Relaxed crystal structures

Na2CoGeO4 (Pc), relaxed in r2SCAN:
{"group": "Pc", "cell": {"a": 5.304, "b": 5.594, "c": 8.905, "beta": 126.48}, "sites": [["Na", "2a", 0, 0.179, 0], ["Na", "2a", 0.2574, 0.322, 0.7551], ["Co", "2a", 0.7618, 0.315, 0.248], ["Ge", "2a", 0.5213, 0.1836, 0.5024], ["O", "2a", 0.1764, 0.2936, 0.2972], ["O", "2a", 0.4634, 0.1208, 0.0277], ["O", "2a", 0.6366, 0.3441, 0.705], ["O", "2a", 0.8256, 0.2068, 0.4766]]}

Na4CoO3 (Cc), relaxed in r2SCAN:
{"group": "Cc", "cell": {"a": 9.252, "b": 9.716, "c": 5.931, "beta": 111.26}, "sites": [["Na", "4a", 0.3427, 0.4443, 0.1709], ["Na", "4a", 0.839, 0.2319, 0.152], ["Na", "4a", 0.1664, 0.0327, 0.8695], ["Na", "4a", 1.0413, 0.3817, 0.6692], ["Co", "4a", 0.1315, 0.249, 0.1523], ["O", "4a", 0.26, 0.2428, 0.9625], ["O", "4a", 0.1298, 0.3905, 0.3425], ["O", "4a", 0.0131, 0.0915, 0.0705]]}

Na2Co2Al2O7 (P-31m), relaxed in r2SCAN:
{"group": "P-31m", "cell": {"a": 4.882, "c": 6.406}, "sites": [["Na", "2c", "1/3", "2/3", 0], ["Co", "2d", "1/3", "2/3", 0.5], ["Al", "2e", 0, 0, 0.2675], ["O", "1a", 0, 0, 0], ["O", "6k", 0.3535, 0, 0.3313]]}

NaCoAsO4 (R-3), relaxed in r2SCAN:
{"group": "R-3", "cell": {"a": 4.986, "c": 26.46}, "sites": [["Na", "6c", 0, 0, 0.2871], ["Co", "6c", 0, 0, 0.1633], ["As", "6c", 0, 0, 0.5669], ["O", "6c", 0, 0, 0.6294], ["O", "18f", 0.3316, 0.0116, 0.5461]]}

NaCoPt2O6 (P63/mcm), relaxed in r2SCAN:
{"group": "P6_3/mcm", "cell": {"a": 5.194, "c": 11.359}, "sites": [["Na", "2a", 0, 0, 0.25], ["Co", "2b", 0, 0, 0], ["Pt", "4d", "1/3", "2/3", 0], ["O", "12k", 0.3201, 0, 0.0865]]}

NaPb2CoO6 (P63/mcm), relaxed in r2SCAN:
{"group": "P6_3/mcm", "cell": {"a": 5.5, "c": 11.515}, "sites": [["Na", "2a", 0, 0, 0.25], ["Co", "2b", 0, 0, 0], ["Pb", "4d", "1/3", "2/3", 0], ["O", "12k", 0.2889, 0, 0.0904]]}
